Relaxed point defects in Sr2ZnWO6 (P21/c)

Each is one defect in a periodic cell, named by the atoms that it adds and removes. Nearby atoms may have rearranged, and its site needn't be the most stable one. Unless it was free, the lattice is the bulk crystal's, which may come from another functional.

One Sr vacancy (O48Sr15W8Zn8, charge +2), relaxed in HSE06:
79
Lattice="0 -11.2128 0 5.6203 -5.6064 -7.9214 5.6327 -5.6064 7.9232" pbc="T T T"
Sr 5.712 -14.056 -6.048
O 5.488 -11.569 -5.915
Sr 5.6 -8.324 -5.921
O 5.785 -5.771 -5.902
O 7.032 -10.007 -4.385
O 4.331 -9.748 -4.276
O 4.529 -15.292 -4.243
O 7.26 -15.671 -4.069
W 5.564 -11.178 -4.057
Zn 8.244 -13.945 -3.98
Zn 8.337 -8.481 -3.955
O 4.219 -6.822 -4.016
W 5.616 -5.6 -3.975
O 6.757 -12.662 -3.804
O 6.842 -7.097 -3.79
O 4.084 -12.37 -3.725
O 2.371 -4.656 -2.375
O 5.703 -10.807 -2.198
O 5.67 -16.586 -2.117
Sr 5.475 -8.314 -2.054
Sr 5.473 -14.052 -2.045
Sr 8.319 -11.292 -2.028
Sr 2.697 -11.175 -1.977
O 2.884 -8.639 -1.974
O 2.69 -3.299 -2.042
Sr 8.237 -16.81 -1.931
O 8.467 -14.171 -1.875
O 8.442 -8.758 -1.924
O 4.016 -12.725 -0.479
O 9.667 -18.23 -0.262
O 6.97 -7.18 -0.253
O 1.416 -1.533 -0.27
O 6.866 -12.738 -0.189
Zn 5.579 -11.17 -0.245
O 1.367 -7.156 -0.172
O 9.619 -12.553 -0.053
W 2.772 -8.376 -0.125
W 8.394 -8.431 -0.057
O 4.144 -7.116 -0.08
Zn 5.511 -5.599 -0.112
Zn 11.221 -16.794 -0.014
W 8.346 -13.986 0.021
Zn 11.222 -11.231 0.003
O 1.463 -9.81 -0.039
O 7.102 -15.432 0.134
O 4.148 -9.807 0.095
W 2.776 -2.828 0.123
O 9.849 -20.873 0.195
O 4.152 -15.305 0.199
O 7.15 -9.866 0.186
O 9.758 -15.219 0.291
O 1.433 -4.118 0.281
Sr 5.59 -8.297 1.729
O 2.75 -8.346 1.846
O 8.332 -19.39 1.858
Sr 8.463 -16.81 1.928
O 8.179 -13.7 1.914
O 2.895 -13.617 1.885
Sr 2.736 -11.063 1.871
Sr 2.807 -5.72 1.871
Sr 5.681 -14.263 1.957
Sr 8.59 -11.128 1.955
O 5.581 -5.778 2.01
O 5.468 -10.604 2.617
Zn 8.494 -19.507 3.83
O 7.024 -15.678 3.848
O 4.322 -15.431 3.774
Zn 8.449 -13.996 3.931
W 5.57 -5.686 3.91
O 4.122 -6.982 3.982
O 4.061 -12.337 4.117
O 6.771 -7.144 4.074
O 6.689 -12.845 4.18
W 5.616 -11.421 4.206
O 7.347 -10.149 4.287
O 5.224 -10.669 5.806
O 5.47 -5.533 5.823
Sr 5.523 -8.231 6.049
Sr 5.527 -14.273 6.051

One Sr vacancy (O48Sr15W8Zn8), loosely relaxed in HSE06:
79
Lattice="0 -11.2128 0 5.6203 -5.6064 -7.9214 5.6327 -5.6064 7.9232" pbc="T T T"
Sr 5.704 -14.092 -6.05
Sr 5.687 -8.584 -6.033
O 5.404 -11.257 -5.856
O 5.304 -5.615 -5.757
O 7.155 -15.676 -4.237
O 6.793 -12.791 -4.12
O 7.167 -10.111 -4.146
W 5.648 -11.255 -3.967
O 6.483 -7.308 -4.036
W 5.802 -16.848 -3.94
O 4.159 -12.455 -3.753
O 4.478 -9.739 -3.795
O 4.336 -15.355 -3.692
O 3.861 -5.538 -3.562
O 6.04 -16.787 -2.081
O 5.922 -11.256 -2.064
Sr 8.486 -11.125 -1.98
O 2.639 -8.514 -1.971
Sr 8.618 -16.724 -1.932
Sr 5.606 -13.909 -1.891
Sr 2.823 -11.197 -1.942
O 8.205 -8.406 -1.908
O 2.506 -2.697 -1.877
O 8.154 -14.107 -1.827
Sr 5.685 -8.505 -1.847
O 9.904 -20.887 -0.233
O 9.726 -18.2 -0.161
O 4.067 -12.6 -0.172
O 9.672 -12.565 -0.217
O 4.22 -9.749 -0.173
O 4.176 -7.093 -0.171
O 9.902 -15.25 -0.106
O 4.287 -15.223 -0.123
W 2.845 -8.383 -0.083
Zn 0.086 -5.622 -0.056
W 8.478 -19.629 0.002
Zn 5.636 -11.252 0.01
Zn 5.61 -5.609 -0.033
W 2.803 -2.87 -0.042
Zn 0.031 -0.036 -0.023
W 8.45 -14.01 0.054
O 1.555 -9.847 0.134
O 7.204 -9.846 0.133
O 1.391 -7.193 0.125
O 6.998 -12.792 0.231
O 7.047 -7.17 0.219
O 1.541 -4.232 0.212
O 1.382 -1.55 0.245
O 7.245 -15.45 0.349
Sr 2.941 -11.279 1.808
O 3.031 -8.391 1.848
O 8.766 -19.674 1.888
O 3.018 -13.994 1.911
Sr 5.582 -8.516 1.948
Sr 2.798 -5.71 1.895
Sr 8.461 -16.977 1.985
Sr 5.558 -14.081 1.971
O 8.803 -13.835 1.98
O 5.394 -11.192 2.046
Sr 8.37 -11.245 1.981
O 5.287 -5.582 2.057
O 7.123 -15.683 3.705
O 6.988 -9.938 3.716
O 6.811 -7.107 3.674
O 6.782 -12.714 3.785
Zn 2.884 -14.059 3.946
Zn 8.338 -14.143 3.927
Zn 2.851 -8.389 3.943
W 5.621 -5.634 3.931
O 4.053 -12.362 4.043
W 5.641 -11.208 3.97
Zn 8.346 -8.417 3.996
O 4.384 -9.708 4.125
O 4.502 -15.318 4.193
O 4.124 -6.795 4.151
O 5.929 -16.931 5.81
O 5.698 -11.247 5.834
Sr 5.619 -8.374 5.938
Sr 5.69 -13.918 5.953

One Sr vacancy (O48Sr15W8Zn8, charge -2), loosely relaxed in HSE06:
79
Lattice="0 -11.2128 0 5.6203 -5.6064 -7.9214 5.6327 -5.6064 7.9232" pbc="T T T"
Sr 5.69 -14.184 -5.95
O 5.314 -11.17 -5.853
Sr 5.666 -8.465 -5.928
O 5.329 -5.586 -5.864
O 7.121 -15.649 -4.182
O 6.804 -12.706 -4.196
O 7.107 -10.033 -4.175
O 6.845 -7.074 -4.163
W 5.618 -11.222 -3.963
Zn 2.807 -8.373 -3.925
W 5.584 -5.609 -3.933
Zn 2.816 -2.875 -3.928
O 4.49 -15.294 -3.834
O 4.211 -6.857 -3.809
O 4.133 -12.408 -3.742
O 4.436 -9.738 -3.726
O 5.948 -16.835 -2.069
O 5.938 -11.282 -2.072
Sr 8.474 -16.713 -2.042
Sr 5.569 -13.94 -1.973
Sr 8.458 -11.102 -1.982
Sr 5.573 -8.271 -1.971
O 8.104 -14.054 -1.882
Sr 2.833 -11.144 -1.928
O 2.52 -8.543 -1.888
O 8.103 -8.454 -1.884
O 2.533 -2.751 -1.885
O 9.93 -20.813 -0.249
O 9.632 -18.139 -0.246
O 9.908 -15.217 -0.229
O 4.015 -12.545 -0.189
O 9.624 -12.539 -0.229
O 4.297 -9.631 -0.214
O 4.313 -15.187 -0.133
O 4.068 -7.003 -0.146
W 8.446 -19.62 0.004
W 8.433 -14.025 0.007
Zn 0.022 -11.221 0.006
Zn 5.612 -11.223 0.023
W 2.82 -8.382 -0.03
Zn 0.052 -5.599 -0.033
Zn 5.575 -5.598 -0.034
W 2.811 -2.856 -0.029
O 7.242 -15.503 0.231
O 6.964 -12.817 0.24
O 1.628 -9.896 0.237
O 7.271 -9.904 0.238
O 1.324 -7.227 0.209
O 6.967 -7.214 0.235
O 1.347 -1.589 0.215
O 1.564 -4.231 0.271
O 8.779 -19.579 1.881
O 3.091 -13.975 1.902
O 8.755 -13.987 1.894
O 3.079 -8.381 1.892
Sr 2.787 -5.714 1.941
Sr 8.423 -16.933 1.992
Sr 5.589 -14.074 1.985
Sr 2.793 -11.346 1.983
Sr 8.431 -11.326 2.029
Sr 5.599 -8.534 1.962
O 5.304 -11.183 2.078
O 5.305 -5.55 2.076
O 7.098 -15.61 3.738
O 6.831 -12.681 3.722
O 7.051 -9.946 3.659
O 6.823 -7.081 3.715
Zn 2.805 -8.433 3.947
Zn 2.817 -14 3.957
W 5.674 -11.194 3.991
W 5.631 -5.607 3.959
O 4.443 -15.335 4.218
O 4.175 -12.427 4.163
O 4.422 -9.721 4.172
O 4.143 -6.799 4.174
O 5.941 -16.889 5.847
O 5.845 -11.212 5.84
Sr 5.65 -13.868 5.943
Sr 5.64 -8.334 5.944

One Sr vacancy (O48Sr15W8Zn8, charge -1, atomic moments summing to 0.9 μB), loosely relaxed in HSE06:
79
Lattice="0 -11.2128 0 5.6203 -5.6064 -7.9214 5.6327 -5.6064 7.9232" pbc="T T T"
Sr 5.676 -14.186 -5.939
Sr 5.632 -8.439 -5.861
O 5.338 -11.162 -5.846
O 5.349 -5.597 -5.841
O 6.809 -12.703 -4.189
O 7.103 -10.024 -4.163
O 7.082 -15.613 -4.122
O 6.853 -7.055 -4.118
Zn 8.432 -19.611 -3.952
Zn 8.423 -14.041 -3.973
W 5.616 -11.213 -3.954
Zn 2.795 -8.368 -3.918
W 5.56 -5.612 -3.907
Zn 2.797 -2.864 -3.923
O 4.443 -15.314 -3.832
O 4.21 -6.88 -3.794
O 4.138 -12.413 -3.739
O 4.432 -9.74 -3.716
Sr 5.681 -13.966 -2.073
O 5.946 -11.286 -2.067
O 5.905 -16.821 -2.032
Sr 8.454 -16.732 -2.048
Sr 2.806 -11.139 -1.971
Sr 8.477 -11.114 -1.971
O 8.202 -14.033 -1.882
O 2.519 -8.546 -1.883
O 8.108 -8.446 -1.874
Sr 5.573 -8.287 -1.945
O 2.468 -2.71 -1.862
O 9.911 -20.817 -0.242
O 9.629 -18.129 -0.24
O 9.965 -15.207 -0.197
O 4.404 -14.98 -0.182
O 4.196 -12.685 -0.199
O 9.697 -12.547 -0.212
O 4.245 -9.724 -0.22
O 4.081 -7.04 -0.117
Zn 11.248 -22.406 0.002
W 8.442 -19.608 0.012
W 8.472 -14.026 0.026
Zn 5.685 -11.197 0.023
W 2.792 -8.403 -0.025
Zn 5.597 -5.602 -0.01
W 2.682 -2.9 -0.016
O 7.276 -15.487 0.204
O 7.048 -12.785 0.235
O 1.591 -9.904 0.225
O 7.255 -9.876 0.247
O 1.324 -7.234 0.209
O 6.971 -7.194 0.247
O 1.602 -4.326 0.234
O 1.431 -1.531 0.246
O 8.782 -19.576 1.885
O 3.049 -14.006 1.876
O 8.771 -13.993 1.91
O 3.059 -8.428 1.893
Sr 8.435 -16.926 1.994
Sr 5.574 -14.017 1.979
Sr 8.437 -11.304 2.036
Sr 5.589 -8.547 1.954
Sr 2.771 -5.777 2.023
O 5.291 -5.476 2.044
Sr 2.782 -11.279 2.062
O 5.313 -11.217 2.058
O 7.107 -15.607 3.746
O 6.84 -12.677 3.727
O 7.029 -9.937 3.667
O 6.81 -7.067 3.67
W 5.635 -16.797 3.932
W 5.672 -11.203 3.985
O 4.174 -12.446 4.142
O 4.393 -9.745 4.13
O 4.144 -6.795 4.118
O 4.435 -15.334 4.216
O 5.925 -16.903 5.821
O 5.822 -11.222 5.831
Sr 5.631 -13.877 5.939
Sr 5.54 -8.317 5.87
Zn 5.632 -11.239 7.89

One Sr vacancy (O48Sr15W8Zn8, charge +3, atomic moments summing to 0.9 μB), loosely relaxed in HSE06:
79
Lattice="0 -11.2128 0 5.6203 -5.6064 -7.9214 5.6327 -5.6064 7.9232" pbc="T T T"
Zn 5.635 -11.216 -7.741
Sr 5.57 -14.036 -5.911
Sr 5.504 -8.432 -5.899
O 5.616 -5.893 -5.905
O 5.25 -11.434 -5.796
O 6.82 -9.851 -4.285
O 4.155 -4.357 -4.256
O 6.867 -15.457 -4.135
Zn 8.286 -13.949 -3.997
O 6.967 -12.498 -3.979
W 5.539 -11.235 -3.929
O 4.126 -9.972 -3.873
Zn 8.248 -8.511 -3.914
Zn 2.819 -8.42 -3.9
O 4.38 -7.118 -3.913
W 5.51 -5.635 -3.947
O 7.04 -18.097 -3.821
O 4.301 -12.666 -3.586
O 5.575 -16.629 -2.102
O 5.833 -10.994 -2.073
O 8.421 -14.241 -2.013
Sr 5.622 -14.071 -1.97
Sr 8.398 -11.24 -2.016
Sr 5.53 -8.413 -1.999
O 2.318 -4.926 -2.006
O 2.482 -3.59 -1.982
Sr 8.148 -16.879 -1.866
Sr 2.753 -11.154 -1.915
O 8.367 -8.693 -1.898
O 2.589 -8.463 -1.862
O 4.054 -12.784 -0.49
O 9.672 -18.229 -0.237
O 9.68 -12.61 -0.222
O 6.931 -7.189 -0.195
O 1.468 -1.586 -0.245
O 9.928 -15.313 -0.13
W 8.462 -14.087 -0.086
O 7.014 -12.811 -0.065
Zn 5.587 -11.227 -0.102
O 4.154 -9.745 -0.092
Zn 5.479 -5.625 -0.073
W 2.766 -8.385 -0.02
W 8.391 -8.417 -0.001
O 4.081 -7.071 0.007
O 7.16 -15.477 0.06
O 1.456 -9.807 0.136
O 9.829 -20.878 0.166
O 4.195 -15.289 0.229
O 1.345 -7.162 0.243
W 2.829 -14.016 0.278
O 7.155 -9.858 0.297
O 1.532 -4.122 0.547
Sr 5.57 -8.278 1.746
O 8.572 -14.033 1.805
Sr 8.682 -11.321 1.756
O 8.403 -19.312 1.892
Sr 5.768 -14.205 1.876
Sr 8.36 -16.779 2.017
O 3.06 -13.536 1.998
Sr 2.529 -11.063 1.977
O 3.009 -8.513 1.974
Sr 2.827 -5.74 2.014
O 5.136 -11.398 2.069
O 5.664 -5.737 2.069
O 7.137 -12.44 3.614
W 5.814 -11.265 3.716
O 6.875 -15.345 3.843
O 6.287 -9.533 3.766
O 4.211 -4.23 3.809
Zn 8.452 -19.551 3.854
W 5.607 -16.775 3.971
O 4.297 -6.954 4.065
O 7.038 -18.045 4.177
O 4.502 -11.87 4.747
O 5.562 -16.605 5.87
O 6.669 -10.868 5.951
Sr 5.565 -8.233 5.958
Sr 5.577 -14.082 6.112
Zn 5.638 -5.617 7.914

W in place of one Sr atom (O48Sr15W9Zn8, charge +4), loosely relaxed in r2SCAN:
80
Lattice="0 -11.2128 0 5.6203 -5.6064 -7.9214 5.6327 -5.6064 7.9232" pbc="T T T"
Zn 5.641 -11.237 -7.798
Sr 5.573 -8.572 -5.959
Sr 5.575 -13.991 -5.914
O 5.313 -11.26 -5.819
O 5.205 -5.551 -5.689
O 7.049 -9.951 -4.175
O 7.023 -15.541 -4.134
O 6.885 -12.634 -4.078
O 6.705 -7.118 -4.143
W 5.713 -16.795 -3.897
W 5.61 -11.197 -3.939
O 4.362 -9.729 -3.802
O 4.21 -12.509 -3.701
O 4.236 -4.247 -3.396
O 3.89 -6.619 -3.324
Sr 2.805 -11.171 -2.075
O 1.57 -5.694 -2.061
O 5.943 -16.851 -2.013
Sr 8.439 -11.158 -2.002
O 5.856 -11.146 -2.039
Sr 5.639 -8.385 -1.964
Sr 8.496 -16.717 -1.909
O 8.219 -14.039 -1.89
Sr 5.675 -13.841 -1.935
O 2.4 -8.691 -1.88
O 8.207 -8.473 -1.911
W 3.285 -5.354 -1.943
O 2.487 -3.298 -1.897
O 3.702 -6.677 -0.651
O 4.169 -4.24 -0.443
O 9.714 -18.149 -0.261
O 4.014 -12.677 -0.319
O 9.929 -15.267 -0.186
O 9.716 -12.545 -0.19
O 4.289 -9.459 -0.152
O 9.897 -20.853 -0.131
Zn 5.632 -11.161 -0.075
Zn 11.186 -11.174 -0.066
W 8.452 -19.613 -0.009
Zn 5.738 -16.796 0.034
W 8.471 -13.989 0.007
W 2.646 -8.49 -0.033
W 2.719 -2.829 0.01
O 6.992 -7.155 0.142
O 1.358 -1.571 0.053
O 7.217 -15.426 0.227
O 7.003 -12.746 0.169
O 7.191 -9.822 0.211
O 1.23 -7.269 0.186
O 1.559 -9.947 0.337
O 1.514 -4.245 0.39
O 3.159 -13.992 1.844
O 3.098 -8.252 1.845
O 8.717 -19.537 1.902
Sr 5.696 -14.162 1.924
O 8.729 -13.907 1.916
Sr 8.431 -11.271 1.887
O 5.166 -11.225 1.937
Sr 5.637 -8.363 1.932
Sr 8.43 -16.89 1.995
Sr 2.725 -11.363 1.974
Sr 2.803 -5.691 2.034
O 5.357 -5.698 2.011
O 6.973 -9.945 3.509
O 7.045 -15.562 3.666
O 6.785 -12.68 3.656
W 5.631 -11.22 3.677
W 5.635 -16.81 3.946
Zn 8.403 -8.413 3.937
O 6.92 -7.033 3.884
O 4.362 -15.4 4.045
Zn 8.385 -13.99 4.01
Zn 2.854 -8.341 3.967
Zn 2.845 -2.858 3.988
O 4.229 -6.89 4.162
O 4.226 -12.424 4.27
O 4.475 -9.874 4.367
O 5.87 -16.723 5.84
Sr 5.542 -13.964 5.89
Sr 5.58 -8.284 5.921

W in place of one Sr atom (O48Sr15W9Zn8, charge +2), loosely relaxed in r2SCAN:
80
Lattice="0 -11.2128 0 5.6203 -5.6064 -7.9214 5.6327 -5.6064 7.9232" pbc="T T T"
Zn 5.587 -11.287 -7.874
Sr 5.614 -8.502 -5.955
Sr 5.671 -14.049 -5.868
O 5.396 -11.316 -5.846
O 5.267 -5.362 -5.669
O 7.152 -18.039 -4.242
O 6.817 -9.784 -4.132
O 7.064 -12.478 -4.007
Zn 2.826 -8.392 -3.963
O 6.763 -15.367 -3.906
W 5.582 -11.255 -3.943
Zn 8.41 -8.423 -3.927
O 4.555 -7.289 -3.934
O 4.403 -12.793 -3.761
O 4.086 -10.097 -3.842
W 5.637 -5.756 -3.832
O 3.95 -4.81 -3.053
Sr 2.756 -11.249 -2.051
O 6.031 -17.152 -1.995
Sr 8.495 -16.763 -2.048
Sr 5.763 -13.951 -1.978
O 5.79 -11.171 -2.025
Sr 8.436 -11.202 -1.965
O 2.524 -8.661 -1.965
Sr 5.646 -8.512 -1.975
O 2.475 -2.9 -2.019
O 8.362 -13.973 -1.915
O 8.173 -8.441 -1.904
W 2.805 -4.853 -1.449
O 3.443 -6.547 -0.583
O 4.368 -15.295 -0.33
O 9.873 -20.882 -0.205
O 9.584 -18.116 -0.232
O 10.012 -15.277 -0.244
O 4.055 -12.566 -0.246
O 9.744 -12.555 -0.071
O 4.307 -9.344 -0.072
W 2.655 -8.365 -0.117
Zn 11.233 -22.388 -0.005
Zn 5.737 -16.828 -0.028
W 2.817 -13.973 0.03
W 8.517 -14.034 -0.008
Zn 5.651 -11.185 -0.01
W 8.43 -8.404 0.002
O 1.049 -7.379 0.027
O 7.275 -15.491 0.073
O 7.045 -12.802 0.136
O 1.313 -1.63 0.138
O 1.624 -9.952 0.153
O 7.195 -9.882 0.176
O 1.655 -4.44 0.242
O 6.929 -7.245 0.271
O 2.91 -8.226 1.82
O 8.801 -19.645 1.888
Sr 5.701 -14.059 1.899
O 8.72 -14.133 1.872
O 3.126 -14.032 1.892
Sr 8.486 -11.208 1.897
Sr 8.448 -16.824 1.958
O 5.299 -11.345 2.031
Sr 2.809 -11.135 1.985
Sr 5.518 -8.376 1.983
O 5.326 -5.612 1.97
Sr 2.794 -5.627 2.123
O 6.948 -9.761 3.486
O 7.077 -12.533 3.581
O 7.048 -18.048 3.737
O 6.844 -15.375 3.703
W 5.785 -11.206 3.831
W 5.608 -16.792 3.897
Zn 2.815 -8.413 3.946
Zn 8.382 -8.364 3.861
O 4.335 -7.005 4.031
O 4.345 -9.9 4.126
O 4.167 -4.305 4.094
O 4.536 -12.475 4.47
O 5.827 -16.827 5.81
O 6.706 -10.955 5.774
Sr 5.583 -14.116 5.916
Sr 5.547 -8.322 5.867

W in place of one Sr atom (O48Sr15W9Zn8), loosely relaxed in r2SCAN:
80
Lattice="0 -11.2128 0 5.6203 -5.6064 -7.9214 5.6327 -5.6064 7.9232" pbc="T T T"
Sr 5.636 -14.04 -5.876
Sr 5.647 -8.368 -5.9
O 5.469 -5.64 -5.938
O 5.225 -11.249 -5.781
O 7.15 -15.532 -4.284
O 7.067 -18.192 -4.223
O 6.835 -12.603 -4.083
O 6.893 -9.883 -4.119
W 5.672 -16.808 -3.987
Zn 8.461 -19.613 -3.899
O 4.494 -15.355 -3.948
Zn 8.457 -14.053 -3.926
W 5.53 -11.205 -3.873
Zn 2.807 -8.365 -3.927
O 4.379 -6.954 -3.896
Zn 2.809 -2.918 -3.925
O 4.22 -9.833 -3.675
O 4.133 -12.513 -3.624
O 6.026 -16.828 -2.15
Sr 8.494 -16.829 -2.107
Sr 5.577 -13.975 -2
O 5.852 -11.179 -1.981
Sr 5.613 -8.312 -2.044
O 8.075 -14.07 -1.888
Sr 2.792 -11.214 -1.918
Sr 8.404 -11.222 -1.906
O 2.475 -8.524 -1.903
O 8.117 -8.468 -1.883
O 2.507 -3.213 -1.94
W 2.571 -5.113 -0.88
O 4.322 -15.411 -0.451
O 3.887 -6.671 -0.533
O 9.765 -18.283 -0.336
O 9.695 -15.459 -0.346
O 4.148 -12.712 -0.254
O 9.795 -20.971 -0.157
O 9.745 -12.716 -0.206
O 4.27 -9.45 -0.158
Zn 5.672 -16.857 -0.018
W 8.409 -14.098 0.001
Zn 11.231 -11.263 -0.008
W 8.421 -8.442 0.021
W 2.796 -8.308 -0.049
Zn 11.041 -16.857 0.147
O 1.495 -12.658 0.097
Zn 5.64 -11.28 0.071
O 1.522 -6.748 0.115
O 1.093 -4.053 0.067
W 2.806 -2.917 0.059
O 7.076 -12.735 0.241
O 6.968 -7.166 0.18
O 7.067 -15.425 0.308
O 7.179 -9.847 0.284
O 1.442 -9.546 0.256
O 3.126 -8.154 1.835
O 8.753 -19.445 1.88
O 3.079 -14.177 1.919
O 8.794 -14.127 1.879
Sr 2.771 -11.297 1.946
Sr 5.639 -14.035 1.982
Sr 8.533 -11.335 1.962
Sr 5.647 -8.51 2.008
Sr 8.337 -16.863 2.06
O 5.255 -11.231 2.064
O 5.297 -5.707 2.096
Sr 2.761 -5.64 2.241
O 7.096 -9.932 3.454
O 6.995 -12.65 3.56
O 6.94 -15.532 3.735
O 6.869 -7.055 3.877
W 5.801 -11.219 3.974
W 5.594 -5.639 3.987
O 4.245 -4.266 4.178
O 4.41 -12.542 4.296
O 4.477 -9.834 4.253
O 4.165 -6.918 4.258
O 6.434 -11.144 5.767
O 5.89 -16.762 5.898
Sr 5.596 -14.059 5.951
Sr 5.616 -8.383 6.003

W in place of one Sr atom (O48Sr15W9Zn8, charge -2), loosely relaxed in r2SCAN:
80
Lattice="0 -11.2128 0 5.6203 -5.6064 -7.9214 5.6327 -5.6064 7.9232" pbc="T T T"
Zn 5.651 -16.809 -7.851
Sr 5.868 -14.076 -5.989
Sr 5.801 -8.37 -5.957
O 5.647 -11.571 -5.908
O 5.402 -5.949 -5.747
O 7.182 -15.606 -4.257
O 4.477 -9.736 -4.284
O 4.511 -15.21 -4.166
O 7.133 -10.029 -4.205
W 5.663 -11.249 -4.015
W 5.664 -16.715 -3.868
Zn 2.821 -2.844 -3.933
O 6.836 -12.736 -3.778
O 4.105 -12.354 -3.793
O 6.829 -7.06 -3.752
O 4.202 -6.522 -3.24
O 5.7 -10.971 -2.112
Sr 8.425 -16.803 -2.018
O 6.005 -16.282 -2.011
Sr 5.479 -13.917 -1.977
Sr 2.63 -11.352 -1.959
Sr 8.354 -11.272 -1.977
Sr 5.686 -8.469 -1.994
W 2.775 -7.119 -2.02
O 8.409 -8.723 -1.903
O 2.856 -2.947 -1.9
O 8.517 -14.286 -1.839
O 2.03 -9.001 -1.822
O 1.316 -7.165 -0.35
O 3.953 -6.768 -0.38
O 9.623 -18.152 -0.202
O 6.948 -12.808 -0.237
O 4.019 -12.504 -0.169
O 9.661 -12.515 -0.167
O 6.941 -7.205 -0.203
O 1.301 -1.586 -0.215
Zn 5.6 -16.783 -0.095
W 2.844 -8.525 -0.081
Zn 0.091 -5.593 -0.092
W 8.448 -14.007 0.04
Zn 5.645 -11.251 0.015
W 8.422 -8.41 0.018
W 2.806 -2.831 -0.032
O 4.394 -9.623 0.062
O 9.924 -20.809 0.203
O 4.314 -15.163 0.226
O 7.225 -9.9 0.195
O 1.549 -4.201 0.245
O 7.241 -15.445 0.348
O 9.906 -15.192 0.347
O 1.61 -10.005 0.446
Sr 2.913 -5.627 1.827
O 8.361 -19.373 1.904
Sr 8.598 -16.871 1.933
O 2.768 -13.701 1.891
O 2.871 -8.051 1.852
Sr 5.702 -13.998 1.969
O 8.346 -13.576 1.956
Sr 3.021 -11.23 2.002
Sr 8.534 -11.126 2.035
Sr 5.675 -8.44 1.967
O 5.485 -5.957 2.007
O 5.688 -11.518 2.096
O 7.085 -15.662 3.583
O 4.407 -15.334 3.714
O 4.388 -9.717 3.703
Zn 8.486 -14.244 3.837
O 7.07 -9.925 3.761
Zn 2.812 -14.006 3.916
Zn 2.839 -8.413 3.883
W 5.591 -5.619 3.903
W 5.658 -11.152 4.026
O 4.191 -12.449 4.126
O 6.829 -7.073 4.14
O 4.11 -6.824 4.155
O 6.881 -12.514 4.533
O 5.596 -16.569 5.806
Sr 5.345 -14.022 5.933
O 5.373 -10.772 5.897
Sr 5.517 -8.335 5.937

W in place of one Sr atom (O48Sr15W9Zn8, charge -1, atomic moments summing to 0.9 μB), loosely relaxed in r2SCAN:
80
Lattice="0 -11.2128 0 5.6203 -5.6064 -7.9214 5.6327 -5.6064 7.9232" pbc="T T T"
Zn 5.631 -16.778 -7.869
Zn 5.621 -11.276 -7.887
Sr 5.734 -8.422 -5.965
Sr 5.712 -14.063 -5.895
O 5.368 -11.336 -5.848
O 5.261 -5.383 -5.717
O 7.123 -18.021 -4.197
O 7.091 -12.462 -4.06
O 6.792 -9.785 -4.136
Zn 2.83 -8.391 -3.958
O 6.779 -15.353 -3.944
W 5.586 -11.267 -3.938
O 4.524 -7.253 -3.921
O 4.432 -12.826 -3.755
O 4.073 -10.134 -3.803
W 5.575 -5.675 -3.826
O 4.062 -4.697 -3.099
Sr 8.47 -16.771 -2.091
O 6.035 -17.159 -1.976
Sr 2.722 -11.261 -1.972
O 5.849 -11.205 -2.029
Sr 8.45 -11.198 -1.983
O 2.509 -8.673 -1.975
Sr 5.669 -8.477 -2.018
O 2.302 -2.793 -2.042
Sr 5.693 -13.967 -1.91
O 8.284 -14.013 -1.903
O 8.189 -8.468 -1.922
W 2.833 -4.784 -1.412
O 3.43 -6.594 -0.523
O 9.569 -18.108 -0.284
O 9.983 -15.302 -0.273
O 4.094 -12.553 -0.287
O 9.897 -20.877 -0.217
O 4.416 -15.327 -0.135
O 9.714 -12.564 -0.126
O 4.348 -9.378 -0.118
W 2.709 -8.319 -0.119
W 8.445 -19.625 -0.002
Zn 5.714 -16.854 -0.02
W 8.501 -14.062 0.011
W 2.826 -13.984 -0.026
Zn 5.594 -11.144 0.024
O 1.022 -7.391 0.009
O 7.287 -15.535 0.126
O 7.246 -9.92 0.148
O 7.039 -12.844 0.181
O 1.634 -9.93 0.175
O 1.308 -1.528 0.151
O 6.915 -7.297 0.265
O 1.589 -4.387 0.284
O 2.951 -8.219 1.818
O 8.839 -19.605 1.87
O 8.802 -14.139 1.875
O 3.108 -13.966 1.938
Sr 5.596 -13.986 1.931
Sr 8.446 -11.257 1.895
Sr 8.463 -16.835 1.977
O 5.307 -11.297 2.035
Sr 2.809 -11.241 1.952
Sr 5.512 -8.448 1.989
O 5.316 -5.748 1.984
Sr 2.815 -5.568 2.077
O 7.01 -9.8 3.383
O 6.832 -15.386 3.637
O 7.063 -12.563 3.563
O 7.072 -18.052 3.724
W 5.811 -11.189 3.94
Zn 2.814 -8.409 3.95
Zn 8.386 -8.407 3.905
W 5.619 -5.602 3.884
Zn 2.848 -13.947 3.965
O 4.345 -7.034 4.099
O 4.162 -4.339 4.057
O 4.354 -9.9 4.153
O 4.487 -12.533 4.376
O 6.578 -10.944 5.682
O 5.83 -16.793 5.792
Sr 5.607 -14.105 5.914
Sr 5.524 -8.297 5.943
